Relaxed structures from a DFT study of Ru(EtCp)2 adsorbed on amorphous InGaZnO4 with 6.9 OH per nm²

They can include metastable forms and reference structures, such as a clean host or a free molecule. Learned potentials proposed many of the starting structures, and made any amorphous part.

A slab (C14Ga12H32In12O55RuZn12), relaxed in r2SCAN+rVV10 with the first 49 atoms held:
138
Lattice="10.829 0 0 0.3179 10.7511 0 0 0 36" pbc="T T F"
H 6.159 1.301 5.038
H 9.985 6.903 5
O 6.706 1.677 5.732
H 1.831 8.44 5.737
O 10.09 6.826 5.95
O 8.868 9.608 6.05
H 6.772 5.285 6.134
O 2.513 8.651 6.381
H 3.297 10.146 6.561
Zn 3.717 7.121 6.902
Zn 6.086 3.032 7.03
O 6.423 4.947 6.963
O 2.601 5.678 7.016
In 7.698 0.346 7.124
Zn 0.766 6.134 7.088
Ga 9.493 8.29 7.071
O 3.888 10.652 7.162
O 5.386 7.717 7.442
O 4.489 2.702 8.114
O 0.259 7.92 8.051
O 1.716 3.176 8.243
Zn 1.709 9.127 8.236
Ga 4.83 9.322 8.173
O 7.258 2.042 8.269
In 2.622 1.39 8.402
H 9.552 5.044 8.396
O 10.501 5.272 8.447
O 8.415 7.617 8.45
O 6.345 10.305 8.376
In 3.377 4.463 8.578
In 6.727 6.307 8.645
O 9.246 10.389 8.787
O 0.994 0.127 8.881
O 3.435 8.629 9.243
In 5.629 1.426 9.6
O 8.09 4.944 9.619
O 4.987 5.459 9.582
Ga 10.218 0.599 9.681
O 9.913 2.411 9.734
Zn 8.079 2.971 9.749
In 10.23 7.105 9.838
In 7.68 9.351 9.783
In 0.573 3.853 9.89
O 3.678 0.929 10.12
O 2.184 5.177 10.183
Zn 4.381 7.154 10.381
O 6.287 7.765 10.385
O 6.467 2.804 10.964
Zn 2.419 8.977 10.968
O 0.568 8.502 10.882
O 6.588 0.078 10.968
O 1.535 2.356 11.119
O 10.4 5.54 11.214
Zn 5.673 4.576 11.287
Ga 8.676 4.986 11.432
O 8.772 8.322 11.427
O 9.961 0.343 11.521
Ga 2.89 1.194 11.862
O 3.296 7.32 11.904
Ga 7.128 7.55 12.099
Ga 10.276 9.337 12.075
O 8.906 3.303 12.182
O 7.178 5.718 12.212
In 2.297 5.436 12.278
O 3.031 10.112 12.33
In 10.75 2.174 12.445
In 6.52 1.252 12.596
O 4.246 4.599 12.64
O 4.443 1.652 12.872
Zn 4.09 8.615 13.15
O 5.989 8.506 13.176
O 1.63 1.347 13.465
O 0.967 4.071 13.529
Ga 4.717 3.252 13.758
O 1.308 6.597 13.827
O 10.802 9.634 13.821
O 6.586 2.936 14.019
Ga 8.387 3.352 13.978
O 7.394 0.038 14.076
Zn 1.878 10.303 14.175
H 1.846 7.278 14.283
O 8.367 7.885 14.341
O 9.713 2.098 14.416
O 9.099 4.922 14.54
Ga 7.033 9.158 14.559
Zn 9.201 0.306 14.732
Ga 0.186 5.353 14.741
O 2.902 8.703 14.736
In 1.516 2.588 15.095
O 3.6 3.227 15.249
Zn 10.26 8.411 15.197
Ga 8.455 6.393 15.458
H 3.353 8.741 15.586
O 10.273 6.684 15.925
O 1.395 0.695 16.024
H 6.28 1.888 16.082
H 4.009 3.1 16.13
O 0.848 4.25 16.2
O 6.201 8.911 16.151
O 9.863 10.006 16.342
H 3.833 0.742 16.38
H 0.63 0.466 16.569
H 8.598 2.61 16.634
O 7.082 6.186 16.577
H 6.636 7.048 16.647
H 6.025 9.719 16.645
C 5.892 1.445 16.989
H 0.249 4.216 16.953
H 9.136 9.892 16.962
C 4.595 0.842 17.139
H 2.984 4.568 17.324
C 8.454 2.946 17.664
H 7.745 3.778 17.665
H 5.564 5.235 17.818
H 9.419 3.315 18.02
C 6.587 1.33 18.237
C 3.552 4.315 18.207
H 8.675 0.957 18.447
C 4.49 0.347 18.474
C 7.976 1.799 18.547
Ru 4.772 2.509 18.546
H 1.301 2.649 18.544
C 4.899 4.7 18.483
H 3.956 10.583 18.891
C 5.713 0.65 19.148
H 0.65 5.004 19.181
C 3.038 3.592 19.33
C 1.64 3.089 19.49
H 8.012 2.095 19.6
C 5.222 4.232 19.791
C 0.685 4.204 19.925
H 10.501 3.825 20.071
H 5.947 0.413 20.175
H 1.628 2.279 20.224
C 4.078 3.552 20.314
H 6.169 4.363 20.293
H 1.017 4.65 20.864
H 4.005 3.079 21.282

A slab (C14Ga12H32In12O55RuZn12), relaxed in r2SCAN+rVV10 with the first 49 atoms held:
138
Lattice="10.829 0 0 0.3179 10.7511 0 0 0 36" pbc="T T F"
H 6.159 1.301 5.038
H 9.985 6.903 5
O 6.706 1.677 5.732
H 1.831 8.44 5.737
O 10.09 6.826 5.95
O 8.868 9.608 6.05
H 6.772 5.285 6.134
O 2.513 8.651 6.381
H 3.297 10.146 6.561
Zn 3.717 7.121 6.902
Zn 6.086 3.032 7.03
O 6.423 4.947 6.963
O 2.601 5.678 7.016
In 7.698 0.346 7.124
Zn 0.766 6.134 7.088
Ga 9.493 8.29 7.071
O 3.888 10.652 7.162
O 5.386 7.717 7.442
O 4.489 2.702 8.114
O 0.259 7.92 8.051
O 1.716 3.176 8.243
Zn 1.709 9.127 8.236
Ga 4.83 9.322 8.173
O 7.258 2.042 8.269
In 2.622 1.39 8.402
H 9.552 5.044 8.396
O 10.501 5.272 8.447
O 8.415 7.617 8.45
O 6.345 10.305 8.376
In 3.377 4.463 8.578
In 6.727 6.307 8.645
O 9.246 10.389 8.787
O 0.994 0.127 8.881
O 3.435 8.629 9.243
In 5.629 1.426 9.6
O 8.09 4.944 9.619
O 4.987 5.459 9.582
Ga 10.218 0.599 9.681
O 9.913 2.411 9.734
Zn 8.079 2.971 9.749
In 10.23 7.105 9.838
In 7.68 9.351 9.783
In 0.573 3.853 9.89
O 3.678 0.929 10.12
O 2.184 5.177 10.183
Zn 4.381 7.154 10.381
O 6.287 7.765 10.385
O 6.467 2.804 10.964
Zn 2.419 8.977 10.968
O 0.568 8.502 10.881
O 6.587 0.078 10.969
O 1.535 2.355 11.115
O 10.4 5.54 11.214
Zn 5.673 4.577 11.287
Ga 8.675 4.987 11.432
O 8.771 8.322 11.427
O 9.961 0.343 11.52
Ga 2.891 1.194 11.861
O 3.296 7.32 11.903
Ga 7.128 7.552 12.101
Ga 10.276 9.336 12.074
O 8.905 3.304 12.18
O 7.177 5.718 12.212
In 2.299 5.436 12.277
O 3.034 10.111 12.33
In 10.75 2.174 12.441
In 6.517 1.252 12.596
O 4.247 4.6 12.641
O 4.442 1.654 12.875
Zn 4.09 8.614 13.15
O 5.989 8.505 13.182
O 1.631 1.346 13.459
O 0.969 4.069 13.524
Ga 4.718 3.253 13.761
O 1.308 6.595 13.823
O 10.802 9.632 13.819
O 6.586 2.936 14.02
Ga 8.387 3.35 13.976
O 7.395 0.038 14.073
Zn 1.878 10.301 14.171
H 1.845 7.277 14.279
O 8.366 7.882 14.34
O 9.714 2.095 14.409
O 9.098 4.92 14.54
Ga 7.036 9.158 14.563
Zn 9.204 0.303 14.726
Ga 0.185 5.351 14.734
O 2.899 8.698 14.733
In 1.522 2.584 15.09
Zn 10.262 8.411 15.198
O 3.601 3.236 15.253
Ga 8.458 6.392 15.458
H 3.34 8.733 15.588
O 10.277 6.682 15.919
O 1.401 0.688 16.013
H 6.276 1.918 16.095
H 4.01 3.113 16.135
O 0.836 4.239 16.193
O 6.23 8.926 16.169
O 9.861 10.006 16.339
H 3.835 0.76 16.416
H 0.647 0.461 16.572
H 8.745 2.501 16.613
O 7.099 6.184 16.594
H 6.036 9.742 16.646
H 6.66 7.048 16.677
H 0.226 4.201 16.936
C 5.893 1.48 17.008
H 9.13 9.891 16.955
C 4.603 0.867 17.169
H 2.793 4.446 17.405
H 7.76 3.717 17.454
C 8.497 2.921 17.591
H 5.371 5.26 17.639
H 9.409 3.373 17.992
C 3.444 4.27 18.247
C 6.599 1.374 18.251
C 4.79 4.729 18.382
C 4.511 0.378 18.508
H 8.678 0.985 18.508
C 7.992 1.842 18.542
Ru 4.778 2.545 18.563
H 3.983 10.611 18.934
C 5.736 0.693 19.171
C 3.084 3.599 19.454
H 7.362 4.624 19.506
H 8.025 2.207 19.572
H 2.132 3.135 19.666
C 5.264 4.366 19.682
H 5.979 0.458 20.197
C 4.203 3.66 20.338
C 6.588 4.747 20.267
H 6.568 5.821 20.488
H 4.243 3.24 21.331
H 6.894 2.902 21.369
C 6.948 3.98 21.534
H 7.958 4.225 21.865
H 6.265 4.223 22.35

A slab (C14Ga12H32In12O55RuZn12), relaxed in r2SCAN+rVV10 with the first 49 atoms held:
138
Lattice="10.829 0 0 0.3179 10.7511 0 0 0 36" pbc="T T F"
H 6.159 1.301 5.038
H 9.985 6.903 5
O 6.706 1.677 5.732
H 1.831 8.44 5.737
O 10.09 6.826 5.95
O 8.868 9.608 6.05
H 6.772 5.285 6.134
O 2.513 8.651 6.381
H 3.297 10.146 6.561
Zn 3.717 7.121 6.902
Zn 6.086 3.032 7.03
O 6.423 4.947 6.963
O 2.601 5.678 7.016
In 7.698 0.346 7.124
Zn 0.766 6.134 7.088
Ga 9.493 8.29 7.071
O 3.888 10.652 7.162
O 5.386 7.717 7.442
O 4.489 2.702 8.114
O 0.259 7.92 8.051
O 1.716 3.176 8.243
Zn 1.709 9.127 8.236
Ga 4.83 9.322 8.173
O 7.258 2.042 8.269
In 2.622 1.39 8.402
H 9.552 5.044 8.396
O 10.501 5.272 8.447
O 8.415 7.617 8.45
O 6.345 10.305 8.376
In 3.377 4.463 8.578
In 6.727 6.307 8.645
O 9.246 10.389 8.787
O 0.994 0.127 8.881
O 3.435 8.629 9.243
In 5.629 1.426 9.6
O 8.09 4.944 9.619
O 4.987 5.459 9.582
Ga 10.218 0.599 9.681
O 9.913 2.411 9.734
Zn 8.079 2.971 9.749
In 10.23 7.105 9.838
In 7.68 9.351 9.783
In 0.573 3.853 9.89
O 3.678 0.929 10.12
O 2.184 5.177 10.183
Zn 4.381 7.154 10.381
O 6.287 7.765 10.385
O 6.467 2.804 10.964
Zn 2.419 8.977 10.968
O 0.568 8.503 10.881
O 6.588 0.079 10.968
O 1.532 2.355 11.12
O 10.401 5.539 11.214
Zn 5.673 4.576 11.288
Ga 8.677 4.984 11.432
O 8.773 8.321 11.424
O 9.961 0.344 11.521
Ga 2.889 1.195 11.861
O 3.295 7.321 11.903
Ga 7.13 7.548 12.096
Ga 10.276 9.336 12.075
O 8.907 3.301 12.184
O 7.179 5.715 12.212
In 2.297 5.437 12.277
O 3.03 10.113 12.33
In 10.748 2.175 12.45
In 6.513 1.252 12.595
O 4.245 4.599 12.641
O 4.438 1.654 12.88
O 5.987 8.502 13.168
Zn 4.088 8.614 13.15
O 1.629 1.349 13.466
O 0.971 4.07 13.53
Ga 4.713 3.255 13.764
O 1.31 6.596 13.827
O 10.8 9.636 13.82
O 6.584 2.938 14.011
Ga 8.386 3.353 13.98
O 7.386 0.029 14.072
Zn 1.875 10.305 14.174
H 1.846 7.278 14.283
O 8.371 7.885 14.334
O 9.705 2.1 14.428
O 9.102 4.921 14.539
Ga 7.028 9.147 14.555
Zn 9.191 0.306 14.724
Ga 0.187 5.354 14.74
O 2.898 8.706 14.735
In 1.522 2.589 15.097
Zn 10.261 8.416 15.202
O 3.599 3.25 15.261
Ga 8.456 6.394 15.453
H 3.349 8.747 15.585
O 10.275 6.686 15.921
O 1.385 0.695 16.032
H 6.352 1.764 15.958
H 4.025 3.068 16.127
O 6.175 8.858 16.127
O 0.827 4.239 16.205
H 3.851 0.735 16.252
O 9.889 10.022 16.338
H 0.577 0.467 16.514
O 7.094 6.156 16.575
H 6.638 7.012 16.657
H 6.036 9.653 16.653
C 5.944 1.322 16.856
H 0.197 4.179 16.929
C 4.619 0.79 17.01
H 9.191 9.939 16.995
H 5.165 5.094 17.243
H 2.649 4.185 17.688
H 4.057 8.433 17.747
C 6.631 1.126 18.094
C 4.803 4.586 18.125
C 4.482 0.264 18.337
H 7.646 1.428 18.309
H 2.743 10.54 18.275
Ru 4.916 2.416 18.439
C 3.485 4.085 18.364
H 1.466 1.927 18.579
C 3.837 8.742 18.772
C 3.623 10.256 18.859
C 5.733 0.48 19.001
H 0.68 3.461 18.99
H 2.952 8.2 19.109
C 5.59 4.308 19.28
C 1.115 2.549 19.406
H 6.631 4.566 19.402
H 4.684 8.427 19.385
C 3.449 3.488 19.665
H 0.321 2.014 19.929
H 3.429 10.54 19.898
H 5.955 0.198 20.02
C 4.76 3.631 20.226
C 2.26 2.891 20.352
H 2.577 1.995 20.894
H 1.902 3.594 21.113
H 5.063 3.281 21.202

The free adsorbate (C14H18Ru), relaxed in r2SCAN+rVV10:
33
C14H18Ru
Ru 0.023 -0.177 -0.282
C 1.237 -1.229 -1.756
C 1.801 -1.439 -0.456
C 3.19 -1.106 -0.009
C 3.793 0.109 -0.701
C 0.808 -2.11 0.329
C -0.354 -2.311 -0.477
C -0.088 -1.763 -1.769
H 1.727 -0.746 -2.587
H 3.177 -0.949 1.074
H 3.833 -1.978 -0.182
H 3.9 -0.058 -1.774
H 4.782 0.334 -0.302
H 3.154 0.983 -0.563
H 0.929 -2.415 1.358
H -1.268 -2.792 -0.167
H -0.766 -1.757 -2.608
C -1.362 1.447 -0.71
C -1.705 0.859 0.55
C -3.027 0.273 0.926
C -3.983 1.33 1.483
C -0.579 1.038 1.418
C 0.448 1.722 0.698
C -0.037 1.974 -0.622
H -2.003 1.481 -1.579
H -3.472 -0.204 0.048
H -2.874 -0.516 1.667
H -4.164 2.115 0.747
H -3.563 1.801 2.373
H -4.944 0.888 1.753
H -0.524 0.71 2.446
H 1.413 2.008 1.087
H 0.5 2.478 -1.411
